Relaxed structures from a DFT study of CH3NHCH2CH adsorbed on Ni(111)

They can include metastable forms and reference structures, such as a clean host or a free molecule. Learned potentials proposed many of the starting structures, and made any amorphous part.

A slab (C3H7NNi64, net moment 38.4 μB), relaxed in rev-vdW-DF2 with the first 32 atoms held:
75
Lattice="9.8909 0 0 -4.9455 8.5658 0 0 0 22.5" pbc="T T F"
Ni 0 0 6
Ni 2.473 0 6
Ni 4.946 0 6
Ni 7.418 0 6
Ni -1.236 2.141 6
Ni 1.236 2.141 6
Ni 3.709 2.141 6
Ni 6.182 2.141 6
Ni -2.473 4.283 6
Ni 0 4.283 6
Ni 2.473 4.283 6
Ni 4.946 4.283 6
Ni -3.709 6.424 6
Ni -1.236 6.424 6
Ni 1.236 6.424 6
Ni 3.709 6.424 6
Ni 0 1.428 8.019
Ni 2.473 1.428 8.019
Ni 4.946 1.428 8.019
Ni 7.418 1.428 8.019
Ni -1.236 3.569 8.019
Ni 1.236 3.569 8.019
Ni 3.709 3.569 8.019
Ni 6.182 3.569 8.019
Ni -2.473 5.71 8.019
Ni 0 5.71 8.019
Ni 2.473 5.71 8.019
Ni 4.946 5.71 8.019
Ni -3.709 7.852 8.019
Ni -1.236 7.852 8.019
Ni 1.236 7.852 8.019
Ni 3.709 7.852 8.019
Ni 1.24 0.71 10.027
Ni 3.712 0.711 10.03
Ni 6.186 0.713 10.026
Ni 8.653 0.714 10.028
Ni 0.001 2.855 10.028
Ni 2.478 2.854 10.026
Ni 4.949 2.857 10.023
Ni 1.235 4.998 10.027
Ni 3.712 4.998 10.029
Ni 6.191 4.993 10.044
Ni -2.476 7.135 10.026
Ni 0.005 7.136 10.022
Ni 4.946 7.135 10.03
Ni 7.417 2.873 10.06
Ni -1.25 4.989 10.053
Ni 2.491 7.128 10.06
Ni -0.001 0.037 12.021
Ni 2.474 0.002 12.027
Ni 4.944 0.001 12.032
Ni 7.41 0.008 12.03
Ni -1.23 2.133 12.02
Ni 1.239 2.141 12.029
Ni 3.708 2.141 12.023
Ni 6.167 2.127 12.011
Ni 0.007 4.281 12.02
Ni 2.439 4.266 12.02
Ni 4.913 4.276 12.046
Ni -1.228 6.446 11.998
Ni 1.224 6.426 12.031
Ni 3.696 6.429 12.11
Ni -3.715 6.462 12.065
Ni -2.462 4.264 12.187
C 5.111 5.625 13.401
H 4.202 6.155 13.859
N 7.24 4.578 14.194
H -2.039 5.404 14.263
C 5.865 5.021 14.571
H -1.079 3.337 14.853
H 5.324 4.132 14.939
H 7.188 2.611 14.955
C 7.762 3.536 15.105
H 5.932 5.736 15.416
H -2.205 3.853 16.159

A slab (C3H7NNi64, net moment 38.7 μB), relaxed in rev-vdW-DF2 with the first 32 atoms held:
75
Lattice="9.8909 0 0 -4.9455 8.5658 0 0 0 22.5" pbc="T T F"
Ni 0 0 6
Ni 2.473 0 6
Ni 4.946 0 6
Ni 7.418 0 6
Ni -1.236 2.141 6
Ni 1.236 2.141 6
Ni 3.709 2.141 6
Ni 6.182 2.141 6
Ni -2.473 4.283 6
Ni 0 4.283 6
Ni 2.473 4.283 6
Ni 4.946 4.283 6
Ni -3.709 6.424 6
Ni -1.236 6.424 6
Ni 1.236 6.424 6
Ni 3.709 6.424 6
Ni 0 1.428 8.019
Ni 2.473 1.428 8.019
Ni 4.946 1.428 8.019
Ni 7.418 1.428 8.019
Ni -1.236 3.569 8.019
Ni 1.236 3.569 8.019
Ni 3.709 3.569 8.019
Ni 6.182 3.569 8.019
Ni -2.473 5.71 8.019
Ni 0 5.71 8.019
Ni 2.473 5.71 8.019
Ni 4.946 5.71 8.019
Ni -3.709 7.852 8.019
Ni -1.236 7.852 8.019
Ni 1.236 7.852 8.019
Ni 3.709 7.852 8.019
Ni 1.239 0.715 10.021
Ni 8.659 0.714 10.023
Ni 2.478 2.851 10.024
Ni 4.95 2.852 10.032
Ni 7.423 2.852 10.025
Ni 3.714 4.997 10.021
Ni 6.191 4.997 10.026
Ni -2.47 7.135 10.022
Ni 0.005 7.131 10.011
Ni 2.478 7.133 10.026
Ni 4.95 7.137 10.03
Ni 3.723 0.704 10.05
Ni 6.177 0.702 10.051
Ni 0.006 2.875 10.059
Ni -1.219 4.99 10.056
Ni 1.233 4.994 10.055
Ni 2.443 0.006 12.018
Ni 7.459 0.003 12.021
Ni 1.252 2.129 12.018
Ni 3.717 2.141 12.031
Ni 6.185 2.14 12.029
Ni 8.651 2.129 12.016
Ni 2.509 4.271 12.003
Ni 4.953 4.281 12.031
Ni 7.401 4.273 12.015
Ni -3.704 6.42 12.026
Ni -1.252 6.439 12.049
Ni 3.718 6.418 12.028
Ni -4.939 8.563 12.026
Ni 1.268 6.44 12.069
Ni 0.003 8.558 12.107
Ni -0.002 4.257 12.185
C 0.009 6.93 13.416
H 0.005 7.978 13.877
N 0.181 4.561 14.194
H 1.203 4.442 14.263
C -0.122 5.969 14.581
H -0.102 2.574 14.84
H -1.548 3.612 14.941
H -1.16 5.989 14.959
C -0.461 3.58 15.096
H 0.537 6.267 15.422
H -0.23 3.8 16.153

A slab (C3H7NNi64, net moment 38.5 μB), relaxed in rev-vdW-DF2 with the first 32 atoms held:
75
Lattice="9.8909 0 0 -4.9455 8.5658 0 0 0 22.5" pbc="T T F"
Ni 0 0 6
Ni 2.473 0 6
Ni 4.946 0 6
Ni 7.418 0 6
Ni -1.236 2.141 6
Ni 1.236 2.141 6
Ni 3.709 2.141 6
Ni 6.182 2.141 6
Ni -2.473 4.283 6
Ni 0 4.283 6
Ni 2.473 4.283 6
Ni 4.946 4.283 6
Ni -3.709 6.424 6
Ni -1.236 6.424 6
Ni 1.236 6.424 6
Ni 3.709 6.424 6
Ni 0 1.428 8.019
Ni 2.473 1.428 8.019
Ni 4.946 1.428 8.019
Ni 7.418 1.428 8.019
Ni -1.236 3.569 8.019
Ni 1.236 3.569 8.019
Ni 3.709 3.569 8.019
Ni 6.182 3.569 8.019
Ni -2.473 5.71 8.019
Ni 0 5.71 8.019
Ni 2.473 5.71 8.019
Ni 4.946 5.71 8.019
Ni -3.709 7.852 8.019
Ni -1.236 7.852 8.019
Ni 1.236 7.852 8.019
Ni 3.709 7.852 8.019
Ni 1.241 0.723 10.05
Ni 3.716 0.71 10.032
Ni 6.192 0.713 10.026
Ni 8.659 0.71 10.022
Ni 2.467 2.847 10.05
Ni 0.002 2.856 10.01
Ni 4.95 2.852 10.026
Ni 1.24 4.995 10.025
Ni 3.717 4.993 10.022
Ni -2.468 7.135 10.023
Ni 0.009 7.132 10.023
Ni 2.479 7.134 10.031
Ni 4.953 7.132 10.021
Ni 7.427 2.864 10.057
Ni -1.236 4.985 10.055
Ni 6.206 4.983 10.058
Ni 3.717 2.132 12.029
Ni 6.171 2.122 12.015
Ni 2.504 4.304 12.019
Ni 4.937 4.277 12.016
Ni -3.707 6.434 12.016
Ni -1.224 6.449 12.001
Ni 1.242 6.424 12.028
Ni 3.715 6.422 12.027
Ni 4.944 8.529 12.018
Ni -2.461 8.562 12.03
Ni 0.01 8.561 12.033
Ni 2.478 8.562 12.025
Ni 1.238 2.137 12.107
Ni 8.667 2.108 12.051
Ni 0.039 4.292 12.069
Ni 7.398 4.285 12.184
C -0.166 2.958 13.415
H 0.742 2.434 13.877
N -2.135 4.288 14.191
H -1.725 5.231 14.257
C -1.066 3.321 14.579
H 5.896 5.04 14.837
H 6.07 3.269 14.945
H 8.324 2.412 14.955
C 6.588 4.226 15.095
H -0.48 3.744 15.421
H 6.896 4.321 16.151
